Relaxed structures from a DFT study of the asymmetric 88° grain boundary (9 2 -1)/(-4 3 -19) in C11b WSi2

They can include metastable forms and reference structures, such as a clean host or a free molecule. Learned potentials proposed many of the starting structures, and made any amorphous part.

A form of the boundary (182 Si and 91 W atoms), relaxed in r2SCAN:
273
Lattice="9.0702 0 -0.0065 0.5414 12.7866 -0.0028 2.8035 5.5067 32.2913" pbc="T T T"
Si 0.56 1.166 0.055
W 1.693 3.529 0.169
Si 2.826 5.89 0.294
Si 3.943 8.221 0.411
W 5.078 10.583 0.514
Si 5.678 0.155 0.635
Si 6.799 2.493 0.749
W 7.928 4.855 0.862
Si 9.057 7.218 0.994
Si 1.106 9.55 1.11
W 2.243 11.911 1.208
Si 2.836 1.486 1.329
Si 3.956 3.819 1.443
W 5.087 6.181 1.559
Si 6.222 8.543 1.685
Si 7.341 10.873 1.804
W 7.936 0.452 1.918
Si 9.064 2.819 2.034
Si 1.109 5.145 2.147
W 2.247 7.506 2.281
Si 3.386 9.867 2.383
Si 4.509 12.19 2.489
W 5.114 1.765 2.61
Si 6.241 4.14 2.717
Si 7.344 6.469 2.842
W 8.477 8.837 2.952
Si 9.621 11.204 3.084
Si 1.131 0.737 3.177
W 2.258 3.11 3.274
Si 3.386 5.462 3.404
Si 4.509 7.799 3.537
W 5.647 10.159 3.647
Si 6.791 12.518 3.777
Si 7.365 2.076 3.893
W 8.479 4.43 4.001
Si 9.589 6.792 4.136
Si 1.656 9.159 4.24
W 2.821 11.48 4.312
Si 3.42 1.029 4.418
Si 4.574 3.368 4.528
W 5.629 5.75 4.662
Si 6.793 8.078 4.811
Si 7.932 10.472 4.946
W 9.029 12.843 5.049
Si 0.563 2.392 5.137
Si 1.65 4.742 5.271
W 2.809 7.093 5.446
Si 3.951 9.441 5.54
Si 5.123 11.741 5.648
W 5.713 1.333 5.846
Si 6.824 3.698 5.928
W 9.038 8.424 6.023
Si 7.802 6.067 6.102
W 2.842 2.649 6.229
Si 1.014 10.843 6.316
Si 2.248 13.121 6.26
Si 3.872 4.932 6.385
Si 5.169 7.407 6.648
W 6.237 9.711 6.663
Si 7.5 12.008 6.963
Si 8.096 1.73 7.089
W 9.134 4.046 7.077
Si 0.936 6.472 7.185
Si 2.094 8.866 7.187
W 3.31 11.117 7.364
Si 4.405 13.346 7.418
Si 4.98 3.009 7.67
W 5.975 5.211 7.78
Si 3.356 6.57 8.022
Si 1.506 1.965 8.204
W 9.872 12.601 8.281
Si 7.989 8.85 8.413
Si 6.76 13.77 8.531
Si 5.309 10.565 8.615
W 2.903 3.96 8.879
Si 9.662 5.199 9.172
Si 7.398 6.53 9.227
W 5.213 7.834 9.263
Si 2.881 9.118 9.394
Si 9.66 10.501 9.565
W 7.362 11.544 9.565
Si 4.422 14.328 9.606
W 8.979 2.819 9.898
Si 6.854 4.056 9.895
Si 2.687 12.316 9.944
Si 4.643 5.439 10.077
W 2.304 6.706 10.257
Si 9.161 7.976 10.415
Si 6.702 9.373 10.637
W 4.441 10.565 10.748
Si 9.052 13.208 10.706
W 6.759 14.493 10.937
Si 3.967 3.216 11.149
Si 1.666 4.239 11.169
W 8.513 5.649 11.334
Si 6.234 6.93 11.438
Si 3.989 8.235 11.556
W 1.678 9.482 11.652
Si 8.523 10.873 11.758
Si 6.169 12.15 11.788
W 3.921 13.438 11.957
Si 1.67 14.649 11.983
Si 7.898 3.23 12.194
W 5.683 4.57 12.336
Si 3.392 5.858 12.456
Si 10.199 7.172 12.589
W 7.921 8.462 12.682
Si 5.619 9.787 12.861
Si 3.266 11.115 12.894
W 10.125 12.373 13.066
Si 7.882 13.657 13.109
Si 5.617 14.952 13.227
W 2.822 3.49 13.378
Si 9.626 4.764 13.507
Si 7.351 6.096 13.629
W 5.086 7.37 13.744
Si 2.812 8.691 13.853
Si 9.604 10.003 13.947
W 7.321 11.29 14.059
Si 5.056 12.589 14.155
Si 2.782 13.894 14.245
W 9.597 15.2 14.4
Si 6.791 3.699 14.535
Si 4.515 5.003 14.642
W 2.249 6.305 14.758
Si 9.056 7.607 14.89
Si 6.766 8.921 14.991
W 4.484 10.224 15.116
Si 2.218 11.528 15.223
Si 9.027 12.828 15.304
W 6.753 14.124 15.445
Si 4.487 15.421 15.581
Si 1.665 3.936 15.691
W 8.477 5.236 15.808
Si 6.208 6.529 15.945
Si 3.93 7.84 16.031
W 10.731 9.144 16.141
Si 8.461 10.447 16.263
Si 6.184 11.759 16.35
W 3.915 13.051 16.486
Si 10.727 14.351 16.604
Si 7.905 2.866 16.714
W 5.639 4.163 16.849
Si 3.365 5.46 16.991
Si 10.174 6.759 17.071
W 7.908 8.063 17.179
Si 5.626 9.366 17.304
Si 3.336 10.68 17.405
W 10.143 11.982 17.537
Si 7.877 13.284 17.652
Si 5.601 14.588 17.759
W 2.795 3.088 17.895
Si 9.61 4.393 18.05
Si 7.336 5.698 18.139
W 5.071 6.997 18.235
Si 2.788 8.284 18.348
Si 9.579 9.596 18.441
W 7.306 10.917 18.551
Si 5.041 12.192 18.665
Si 2.766 13.523 18.787
W 9.57 14.797 18.916
Si 6.775 3.335 19.067
Si 4.51 4.63 19.186
W 2.267 5.914 19.228
Si 9.126 7.172 19.4
Si 6.773 8.501 19.433
W 4.47 9.825 19.612
Si 2.193 11.115 19.705
Si 9 12.429 19.838
W 6.708 13.717 19.958
Si 4.494 15.057 20.1
Si 10.721 3.639 20.311
W 8.471 4.849 20.337
Si 6.223 6.137 20.506
Si 3.869 7.415 20.536
W 10.714 8.805 20.642
Si 8.403 10.052 20.738
Si 6.157 11.357 20.857
W 3.879 12.638 20.96
Si 10.726 14.049 21.125
Si 8.425 15.072 21.145
W 5.632 3.794 21.357
W 7.951 7.722 21.546
Si 3.34 5.08 21.588
Si 5.69 8.914 21.657
Si 3.231 10.311 21.88
W 10.088 11.581 22.038
Si 7.749 12.849 22.217
Si 9.704 5.971 22.35
Si 5.537 14.231 22.4
W 3.413 15.468 22.396
Si 7.969 3.959 22.688
W 5.03 6.743 22.73
Si 2.732 7.787 22.729
Si 9.511 9.169 22.9
W 7.179 10.454 23.031
Si 4.993 11.757 23.068
Si 2.73 13.089 23.122
W 9.489 14.327 23.416
Si 7.083 7.722 23.68
Si 5.632 4.517 23.763
Si 4.403 9.437 23.881
W 2.52 5.686 24.013
Si 10.886 16.322 24.09
Si 9.036 11.717 24.273
W 6.417 13.077 24.515
Si 7.411 15.278 24.624
Si 7.986 4.941 24.876
W 9.082 7.17 24.931
Si 10.298 9.422 25.107
Si 11.456 11.815 25.11
W 3.258 14.242 25.217
Si 4.296 16.557 25.205
Si 4.892 6.279 25.332
W 6.154 8.577 25.631
Si 7.223 10.88 25.647
Si 8.52 13.356 25.91
Si 10.144 5.166 26.034
Si 11.378 7.445 25.978
W 9.55 15.638 26.065
Si 4.59 12.22 26.192
W 3.353 9.863 26.271
Si 5.568 14.589 26.367
W 6.679 16.954 26.448
Si 7.269 6.546 26.646
Si 8.441 8.846 26.754
W 9.583 11.194 26.849
Si 10.742 13.545 27.024
W 3.363 5.444 27.246
Si 11.829 15.895 27.157
Si 4.459 7.815 27.348
Si 5.599 10.209 27.483
W 6.763 12.537 27.633
Si 7.817 14.919 27.766
Si 8.972 17.259 27.876
W 9.571 6.807 27.982
Si 10.736 9.128 28.054
Si 2.803 11.495 28.158
W 3.913 13.858 28.293
Si 5.027 16.211 28.402
Si 5.601 5.769 28.517
W 6.745 8.128 28.647
Si 7.882 10.488 28.757
Si 9.006 12.825 28.89
W 10.134 15.177 29.021
Si 11.261 17.55 29.117
Si 2.771 7.083 29.211
W 3.915 9.45 29.342
Si 5.048 11.818 29.453
Si 6.151 14.147 29.577
W 7.278 16.522 29.684
Si 7.883 6.097 29.805
Si 9.006 8.421 29.911
W 10.145 10.781 30.013
Si 11.282 13.142 30.147
Si 3.328 15.469 30.26
W 4.456 17.835 30.377
Si 5.051 7.414 30.49
Si 6.17 9.744 30.609
W 7.305 12.106 30.735
Si 8.436 14.468 30.852
Si 9.556 16.801 30.965
W 10.149 6.376 31.086
Si 11.286 8.738 31.185
Si 3.335 11.069 31.3
W 4.464 13.432 31.433
Si 5.593 15.794 31.545
Si 6.714 18.132 31.66
W 7.314 7.704 31.78
Si 8.449 10.066 31.883
Si 9.566 12.397 32
W 10.699 14.758 32.125
Si 11.832 17.121 32.24

A form of the boundary (178 Si and 89 W atoms), relaxed in r2SCAN:
267
Lattice="9.0702 0 -0.0086 0.5414 12.7866 0 2.3277 -5.35 31.5604" pbc="T T T"
W 4.535 0 0
Si 5.658 2.366 0.131
Si 6.78 4.705 0.246
W 7.923 7.06 0.344
Si 9.062 9.415 0.455
Si 1.112 11.748 0.568
W 1.696 1.324 0.694
Si 2.828 3.689 0.816
Si 3.952 6.02 0.934
W 5.087 8.383 1.042
Si 6.215 10.748 1.164
Si 6.786 0.29 1.282
W 7.923 2.654 1.413
Si 9.067 5.014 1.512
Si 1.123 7.335 1.617
W 2.266 9.698 1.721
Si 3.389 12.069 1.848
Si 3.951 1.616 1.973
W 5.082 3.986 2.084
Si 6.224 6.352 2.22
Si 7.349 8.67 2.308
W 8.477 11.043 2.395
Si 9.062 0.603 2.535
Si 1.117 2.946 2.664
W 2.255 5.303 2.774
Si 3.401 7.662 2.918
Si 4.515 10.006 3.02
W 5.083 -0.424 3.131
Si 6.199 1.935 3.261
Si 7.334 4.309 3.365
W 8.502 6.622 3.437
Si 9.644 8.959 3.53
Si 1.739 11.294 3.66
W 2.23 0.901 3.792
Si 3.401 3.233 3.933
Si 4.537 5.655 4.12
W 5.653 7.98 4.171
Si 6.777 10.315 4.269
Si 7.324 -0.116 4.392
W 8.49 2.225 4.584
Si 0.574 4.598 4.672
Si 1.738 6.91 4.793
W 2.857 9.271 4.898
W 5.651 3.571 5.148
Si 3.928 11.603 5.073
Si 4.384 1.212 5.211
W 9.08 10.584 5.332
Si 7.96 8.256 5.383
Si 0.506 0.033 5.526
Si 6.69 6.012 5.45
Si 1.783 2.544 5.773
W 2.855 4.863 5.785
W 5.686 -0.797 6.193
Si 4.011 7.325 6.203
Si 5.092 9.602 6.215
Si 6.609 1.621 6.295
Si 7.794 4.035 6.276
W 8.986 6.268 6.482
Si 1.063 8.576 6.533
W 2.595 0.305 6.921
Si 7.477 10.005 7.002
Si 9.033 1.688 7.134
Si 2.346 10.689 7.259
Si 4.614 3.958 7.506
W 6.529 7.788 7.47
Si 1.854 5.494 7.751
W 8.574 -0.96 7.959
Si 6.313 0.309 8.29
Si 4.021 1.622 8.332
W 1.815 2.924 8.403
Si 8.619 4.226 8.485
Si 6.233 5.539 8.56
W 3.931 6.643 8.695
Si 1.845 8.098 8.744
Si 3.501 -0.89 8.975
Si 8.474 9.373 8.962
W 6.254 10.718 9.069
Si 1.26 0.501 9.189
W 8.009 1.823 9.38
Si 5.804 3.081 9.517
Si 3.348 4.454 9.738
Si 7.941 7.007 9.685
Si 5.597 8.339 9.827
W 1.094 5.72 9.896
W 3.398 9.617 10.081
Si 10.265 10.922 10.072
Si 7.436 -0.61 10.292
W 5.156 0.756 10.448
Si 2.869 2.017 10.548
Si 9.685 3.334 10.677
W 7.396 4.652 10.739
Si 5.129 5.959 10.861
Si 2.866 7.251 10.981
W 9.627 8.538 11.025
Si 7.344 9.835 11.2
Si 4.544 -1.635 11.315
W 2.313 -0.332 11.446
Si 9.12 0.945 11.555
Si 6.834 2.269 11.698
W 4.565 3.571 11.791
Si 2.272 4.88 11.984
Si 9.017 6.212 12.067
W 6.793 7.48 12.127
Si 4.534 8.784 12.237
Si 2.28 10.07 12.308
W 8.544 -1.42 12.478
Si 6.278 -0.125 12.615
Si 3.982 1.191 12.726
W 1.724 2.488 12.856
Si 8.524 3.796 12.965
Si 6.234 5.113 13.057
W 3.973 6.404 13.198
Si 1.707 7.712 13.303
Si 8.492 9.012 13.384
W 6.237 10.304 13.534
Si 3.426 -1.194 13.643
Si 1.161 0.105 13.734
W 7.962 1.419 13.871
Si 5.692 2.719 14.003
Si 3.406 4.031 14.109
W 10.198 5.338 14.238
Si 7.924 6.641 14.352
Si 5.661 7.944 14.435
W 3.39 9.232 14.567
Si 9.665 -2.259 14.683
Si 7.391 -0.958 14.783
W 5.123 0.349 14.915
Si 2.855 1.639 15.039
Si 9.64 2.955 15.138
W 7.37 4.256 15.262
Si 5.101 5.56 15.39
Si 2.823 6.872 15.488
W 9.626 8.164 15.604
Si 7.364 9.463 15.733
Si 4.576 -2.026 15.819
W 2.313 -0.727 15.948
Si 9.116 0.565 16.064
Si 6.838 1.876 16.162
W 4.569 3.181 16.29
Si 2.299 4.482 16.414
Si 9.084 5.798 16.513
W 6.816 7.087 16.637
Si 4.548 8.395 16.768
Si 2.275 9.695 16.868
W 8.549 -1.796 16.985
Si 6.278 -0.507 17.116
Si 4.015 0.796 17.199
W 1.741 2.098 17.313
Si 8.533 3.406 17.443
Si 6.247 4.718 17.548
W 3.978 6.018 17.681
Si 10.779 7.331 17.818
Si 8.513 8.63 17.909
W 5.702 -2.867 18.017
Si 3.448 -1.575 18.168
Si 10.232 -0.276 18.249
W 7.966 1.032 18.354
Si 5.705 2.323 18.495
Si 3.415 3.641 18.586
W 10.216 4.949 18.695
Si 7.957 6.245 18.825
Si 5.661 7.561 18.937
W 3.396 8.857 19.074
Si 9.66 -2.634 19.243
Si 7.405 -1.347 19.315
W 5.147 -0.043 19.424
Si 2.923 1.225 19.485
Si 9.667 2.556 19.568
W 7.374 3.865 19.76
Si 5.105 5.168 19.854
Si 2.819 6.492 19.997
W 9.626 7.769 20.106
Si 7.395 9.072 20.236
Si 4.595 -2.399 20.352
W 2.312 -1.102 20.526
Si 9.074 0.185 20.571
Si 6.81 1.477 20.691
W 4.543 2.784 20.813
Si 2.254 4.102 20.875
Si 9.07 5.42 21.004
W 6.784 6.681 21.104
Si 4.504 8.047 21.259
Si 1.674 -3.486 21.48
W 8.541 -2.18 21.471
Si 6.342 -0.903 21.724
W 10.845 1.716 21.656
Si 8.591 2.982 21.814
Si 3.999 0.429 21.867
Si 6.135 4.356 22.034
W 3.93 5.613 22.172
Si 10.679 6.936 22.362
W 5.685 -3.282 22.483
Si 3.465 -1.937 22.589
Si 8.439 8.327 22.576
Si 10.094 -0.662 22.808
W 8.008 0.793 22.857
Si 5.706 1.898 22.992
Si 3.32 3.211 23.066
W 10.125 4.512 23.149
Si 7.919 5.815 23.22
Si 5.626 7.127 23.262
W 3.365 8.397 23.593
Si 10.085 1.942 23.801
Si 7.326 3.478 24.046
W 5.41 -0.352 24.082
Si 9.593 -3.253 24.293
Si 2.906 5.748 24.418
Si 4.462 -2.568 24.549
W 9.344 7.131 24.631
Si 10.876 -1.139 25.019
W 2.954 1.169 25.07
Si 6.847 -2.166 25.337
Si 7.929 0.112 25.349
Si 4.145 3.402 25.275
Si 5.33 5.816 25.257
W 6.254 8.233 25.358
W 9.084 2.574 25.767
Si 10.157 4.892 25.778
Si 11.433 7.404 26.026
Si 5.249 1.425 26.102
W 2.86 -3.147 26.22
Si 3.98 -0.819 26.169
Si 7.555 6.224 26.341
W 6.288 3.865 26.404
Si 8.012 -4.167 26.479
W 9.082 -1.834 26.653
Si 10.201 0.527 26.759
Si 11.365 2.838 26.88
W 3.449 5.211 26.967
Si 4.615 7.552 27.16
Si 5.162 -2.878 27.283
W 6.287 -0.544 27.381
Si 7.403 1.782 27.432
Si 8.538 4.204 27.619
W 9.709 6.536 27.76
Si 10.201 -3.857 27.892
Si 2.295 -1.523 28.022
W 3.438 0.814 28.115
Si 4.605 3.128 28.187
Si 5.74 5.501 28.291
W 6.856 7.861 28.421
Si 7.424 -2.57 28.532
Si 8.539 -0.226 28.634
W 9.684 2.134 28.777
Si 10.823 4.49 28.887
Si 2.877 6.833 29.017
W 3.463 -3.607 29.156
Si 4.591 -1.234 29.243
Si 5.715 1.084 29.331
W 6.857 3.451 29.468
Si 7.988 5.821 29.579
Si 8.55 -4.633 29.704
W 9.673 -2.261 29.831
Si 10.816 0.102 29.935
Si 2.872 2.423 30.039
W 4.017 4.783 30.139
Si 5.154 7.147 30.27
Si 5.724 -3.312 30.388
W 6.852 -0.946 30.51
Si 7.987 1.416 30.618
Si 9.111 3.747 30.736
W 10.243 6.113 30.858
Si 10.827 -4.312 30.983
Si 2.877 -1.978 31.097
W 4.016 0.377 31.208
Si 5.159 2.732 31.306
Si 6.282 5.07 31.421
